Relaxed structures: Fd-3m Si(110) on R-3m B6As(10-11)

4 cells of Si(110) on 3 of B6As(10-11), with [001] along [1-10-1]; the film is strained by −2.2% and −2.2% in the plane and +1.5% along its normal. The learned potential PET-MAD placed the film on the substrate, for up to three pairs of terminations. DFT then relaxed up to 6 Å on each side of the interface, with the rest of the substrate held and the rest of the film rigid, and the same atoms of each slab alone.

The interface (As24B144H8Si96), relaxed in r2SCAN+rVV10:
272
Lattice="5.3108 0 0 0.0081 15.0183 0 0 0 56" pbc="T T F"
As 0.724 4.26 6.682
As 2.497 9.266 6.682
As 4.27 14.273 6.682
B 3.371 2.381 7.546
B 5.144 7.388 7.546
B 1.606 12.394 7.546
B 2.011 1.417 7.629
B 3.784 6.424 7.629
B 0.246 11.43 7.629
B 3.516 0.684 7.961
B 1.818 3.082 7.96
B 5.289 5.69 7.961
B 3.591 8.088 7.96
B 1.752 10.696 7.961
B 0.053 13.094 7.96
B 4.489 1.945 8.83
B 3.328 3.584 8.829
B 0.951 6.951 8.83
B 5.101 8.59 8.829
B 2.724 11.957 8.83
B 1.563 13.596 8.829
B 1.996 0.242 8.915
B 0.895 1.801 8.913
B 3.769 5.248 8.915
B 2.668 6.807 8.913
B 0.232 10.254 8.915
B 4.441 11.813 8.913
B 3.495 0.757 9.728
B 1.877 3.042 9.728
B 5.268 5.763 9.728
B 3.65 8.048 9.728
B 1.731 10.769 9.728
B 0.112 13.054 9.728
B 3.435 2.43 10.189
B 5.208 7.436 10.189
B 1.67 12.442 10.189
B 1.99 1.407 10.413
B 3.763 6.413 10.413
B 0.225 11.419 10.413
As 0.897 4.388 10.815
As 2.67 9.394 10.815
As 4.443 14.4 10.815
As 4.429 3.13 11.773
As 0.891 8.136 11.773
As 2.664 13.142 11.773
B 1.575 1.113 12.133
B 3.348 6.12 12.133
B 5.121 11.126 12.133
B 0.111 0.078 12.387
B 1.884 5.085 12.387
B 3.657 10.091 12.387
B 0.074 1.746 12.845
B 3.443 4.493 12.845
B 1.847 6.752 12.845
B 5.216 9.499 12.845
B 3.62 11.758 12.845
B 1.678 14.505 12.845
B 2.671 0.725 13.635
B 1.575 2.276 13.635
B 4.444 5.731 13.635
B 3.348 7.282 13.635
B 0.907 10.737 13.635
B 5.121 12.288 13.635
B 4.42 0.533 13.783
B 1.979 3.989 13.783
B 0.883 5.54 13.783
B 3.752 8.995 13.783
B 2.656 10.546 13.783
B 0.214 14.001 13.783
B 0.111 1.772 14.573
B 3.48 4.519 14.573
B 1.884 6.778 14.573
B 5.253 9.525 14.573
B 3.657 11.784 14.573
B 1.715 14.531 14.573
B 1.67 1.18 15.031
B 3.443 6.186 15.031
B 5.216 11.193 15.031
B 0.206 0.145 15.285
B 1.979 5.152 15.285
B 3.752 10.158 15.285
As 4.436 3.135 15.645
As 0.898 8.141 15.645
As 2.671 13.147 15.645
As 2.656 1.877 16.62
As 4.429 6.883 16.62
As 0.891 11.889 16.62
B 1.575 4.867 16.98
B 3.348 9.873 16.98
B 5.121 14.879 16.98
B 0.111 3.832 17.233
B 1.884 8.838 17.233
B 3.657 13.844 17.233
B 3.612 0.493 17.691
B 1.67 3.24 17.691
B 0.074 5.499 17.691
B 3.443 8.246 17.691
B 1.847 10.505 17.691
B 5.216 13.252 17.691
B 5.113 1.023 18.482
B 2.671 4.478 18.482
B 1.575 6.029 18.482
B 4.444 9.484 18.482
B 3.348 11.035 18.482
B 0.907 14.491 18.482
B 0.206 2.736 18.63
B 4.42 4.287 18.63
B 1.979 7.742 18.63
B 0.883 9.293 18.63
B 3.752 12.748 18.63
B 2.656 14.299 18.63
B 3.649 0.519 19.42
B 1.707 3.266 19.42
B 0.111 5.525 19.42
B 3.48 8.272 19.42
B 1.884 10.531 19.42
B 5.253 13.278 19.42
B 1.67 4.934 19.878
B 3.443 9.94 19.878
B 5.216 14.946 19.878
B 0.206 3.899 20.131
B 1.979 8.905 20.131
B 3.752 13.911 20.131
As 2.67 1.883 20.492
As 4.423 6.888 20.473
As 0.901 11.89 20.475
As 0.886 0.626 21.462
As 2.655 5.631 21.464
As 4.437 10.641 21.459
B 5.133 3.602 21.831
B 1.541 8.616 21.849
B 3.339 13.629 21.829
B 3.671 2.573 22.077
B 0.071 7.594 22.053
B 1.887 12.572 22.053
B 3.641 4.247 22.524
B 1.626 6.982 22.524
B 3.448 11.996 22.523
B 1.835 14.251 22.522
B 5.231 1.98 22.56
B 0.039 9.255 22.559
B 5.14 4.759 23.318
B 4.419 13.253 23.325
B 0.93 3.225 23.358
B 0.159 6.457 23.399
B 4.337 8.04 23.433
B 2.591 8.206 23.378
B 1.547 9.735 23.401
B 2 11.444 23.448
B 0.857 13.035 23.404
B 3.312 14.797 23.373
B 3.749 1.49 23.479
B 2.678 3.054 23.458
B 3.702 4.306 24.243
B 1.608 6.954 24.247
B 3.525 12.022 24.25
B 1.797 14.257 24.249
B 5.266 2.018 24.303
B 0.04 9.244 24.306
B 5.279 3.698 24.805
B 0.028 7.562 24.85
B 1.543 8.574 24.842
B 1.945 12.626 24.811
B 3.376 13.659 24.769
B 3.767 2.689 24.882
As 2.667 5.638 25.325
As 0.673 0.487 25.416
As 4.664 10.793 25.419
Si 1.233 4.207 26.439
Si 4.082 7.069 26.467
Si 1.305 11.868 26.526
Si 4.037 14.424 26.486
Si 3.047 2.744 26.747
Si 2.276 8.544 26.712
Si 2.182 0.72 27.14
Si 3.156 10.552 27.144
Si 4.54 2.83 28.621
Si 0.634 4.683 28.644
Si 0.792 8.439 28.605
Si 4.691 6.59 28.66
Si 0.685 12.238 28.745
Si 4.637 14.045 28.721
Si 0.638 0.924 28.848
Si 4.687 10.334 28.857
Si 3.35 2.821 30.641
Si 1.98 4.686 30.595
Si 3.344 6.583 30.602
Si 1.972 8.446 30.636
Si 3.314 14.098 30.648
Si 1.978 0.968 30.719
Si 3.344 10.296 30.723
Si 2.024 12.191 30.657
Si 0.682 0.941 32.599
Si 4.638 2.818 32.599
Si 0.684 4.695 32.599
Si 4.641 6.572 32.599
Si 0.686 8.45 32.599
Si 4.643 10.327 32.599
Si 0.689 12.204 32.599
Si 4.645 14.082 32.599
Si 1.982 0.941 34.547
Si 3.339 2.818 34.547
Si 1.984 4.695 34.547
Si 3.341 6.572 34.547
Si 1.986 8.45 34.547
Si 3.343 10.327 34.547
Si 1.988 12.204 34.547
Si 3.345 14.082 34.547
Si 0.682 0.941 36.495
Si 4.638 2.818 36.495
Si 0.684 4.695 36.495
Si 4.641 6.572 36.495
Si 0.686 8.45 36.495
Si 4.643 10.327 36.495
Si 0.689 12.204 36.495
Si 4.645 14.082 36.495
Si 1.982 0.941 38.443
Si 3.339 2.818 38.443
Si 1.984 4.695 38.443
Si 3.341 6.572 38.443
Si 1.986 8.45 38.443
Si 3.343 10.327 38.443
Si 1.988 12.204 38.443
Si 3.345 14.082 38.443
Si 0.682 0.941 40.391
Si 4.638 2.818 40.391
Si 0.684 4.695 40.391
Si 4.641 6.572 40.391
Si 0.686 8.45 40.391
Si 4.643 10.327 40.391
Si 0.689 12.204 40.391
Si 4.645 14.082 40.391
Si 1.982 0.941 42.339
Si 3.339 2.818 42.339
Si 1.984 4.695 42.339
Si 3.341 6.572 42.339
Si 1.986 8.45 42.339
Si 3.343 10.327 42.339
Si 1.988 12.204 42.339
Si 3.345 14.082 42.339
Si 0.681 0.945 44.28
Si 4.64 2.822 44.28
Si 0.683 4.699 44.28
Si 4.642 6.576 44.28
Si 0.685 8.454 44.28
Si 4.644 10.331 44.28
Si 0.687 12.208 44.28
Si 4.646 14.085 44.28
Si 1.978 0.948 46.223
Si 3.34 2.825 46.222
Si 1.98 4.703 46.223
Si 3.342 6.579 46.222
Si 1.982 8.457 46.223
Si 3.344 10.334 46.222
Si 1.984 12.212 46.223
Si 3.346 14.088 46.222
Si 0.676 0.952 48.164
Si 4.64 2.829 48.164
Si 0.678 4.707 48.164
Si 4.642 6.584 48.164
Si 0.68 8.461 48.164
Si 4.644 10.338 48.164
Si 0.682 12.216 48.164
Si 4.646 14.093 48.164
H 1.585 0.953 49.349
H 3.73 2.83 49.349
H 1.587 4.708 49.349
H 3.732 6.585 49.349
H 1.589 8.462 49.349
H 3.734 10.339 49.349
H 1.591 12.217 49.349
H 3.736 14.094 49.349

The strained slab of Fd-3m Si(110) alone (H8Si96), relaxed in r2SCAN+rVV10:
104
Lattice="5.3108 0 0 0.0081 15.0183 0 0 0 36" pbc="T T F"
Si 1.75 0.943 6.557
Si 1.752 4.698 6.557
Si 1.754 8.452 6.557
Si 1.756 12.207 6.557
Si 2.882 2.821 7.318
Si 2.885 6.575 7.318
Si 2.886 10.33 7.318
Si 2.888 14.084 7.318
Si 0.711 0.936 8.71
Si 0.713 4.69 8.71
Si 0.715 8.445 8.71
Si 0.717 12.199 8.71
Si 4.649 2.814 8.81
Si 4.651 6.568 8.81
Si 4.652 10.323 8.81
Si 4.655 14.077 8.81
Si 1.96 0.936 10.715
Si 1.962 4.691 10.715
Si 1.964 8.445 10.715
Si 1.966 12.2 10.715
Si 3.33 2.813 10.756
Si 3.332 6.567 10.756
Si 3.334 10.322 10.756
Si 3.336 14.076 10.756
Si 0.685 0.933 12.69
Si 4.641 2.81 12.69
Si 0.687 4.688 12.69
Si 4.643 6.565 12.69
Si 0.689 8.442 12.69
Si 4.645 10.319 12.69
Si 0.691 12.197 12.69
Si 4.647 14.074 12.69
Si 1.985 0.933 14.638
Si 3.342 2.81 14.638
Si 1.987 4.688 14.638
Si 3.344 6.565 14.638
Si 1.989 8.442 14.638
Si 3.346 10.32 14.638
Si 1.991 12.197 14.638
Si 3.348 14.074 14.638
Si 0.685 0.933 16.586
Si 4.641 2.81 16.586
Si 0.687 4.688 16.586
Si 4.643 6.565 16.586
Si 0.689 8.442 16.586
Si 4.645 10.319 16.586
Si 0.691 12.197 16.586
Si 4.647 14.074 16.586
Si 1.985 0.933 18.534
Si 3.342 2.81 18.535
Si 1.987 4.688 18.534
Si 3.344 6.565 18.535
Si 1.989 8.442 18.534
Si 3.346 10.32 18.535
Si 1.991 12.197 18.534
Si 3.348 14.074 18.535
Si 0.685 0.933 20.483
Si 4.641 2.81 20.482
Si 0.687 4.688 20.483
Si 4.643 6.565 20.482
Si 0.689 8.442 20.483
Si 4.645 10.319 20.482
Si 0.691 12.197 20.483
Si 4.647 14.074 20.482
Si 1.985 0.933 22.43
Si 3.342 2.81 22.431
Si 1.987 4.688 22.43
Si 3.344 6.565 22.431
Si 1.989 8.442 22.43
Si 3.346 10.32 22.431
Si 1.991 12.197 22.43
Si 3.348 14.074 22.431
Si 0.683 0.937 24.371
Si 4.643 2.814 24.372
Si 0.685 4.692 24.371
Si 4.645 6.569 24.372
Si 0.687 8.446 24.371
Si 4.647 10.323 24.372
Si 0.689 12.201 24.371
Si 4.649 14.078 24.372
Si 1.98 0.94 26.315
Si 3.343 2.817 26.314
Si 1.983 4.695 26.315
Si 3.345 6.572 26.314
Si 1.985 8.45 26.315
Si 3.347 10.326 26.314
Si 1.987 12.204 26.315
Si 3.349 14.081 26.314
Si 0.678 0.945 28.256
Si 4.643 2.822 28.256
Si 0.681 4.699 28.256
Si 4.645 6.576 28.256
Si 0.682 8.454 28.256
Si 4.647 10.331 28.256
Si 0.685 12.208 28.256
Si 4.649 14.085 28.256
H 1.588 0.946 29.441
H 3.733 2.823 29.441
H 1.59 4.7 29.441
H 3.735 6.577 29.441
H 1.592 8.455 29.441
H 3.737 10.332 29.441
H 1.594 12.209 29.441
H 3.739 14.086 29.441
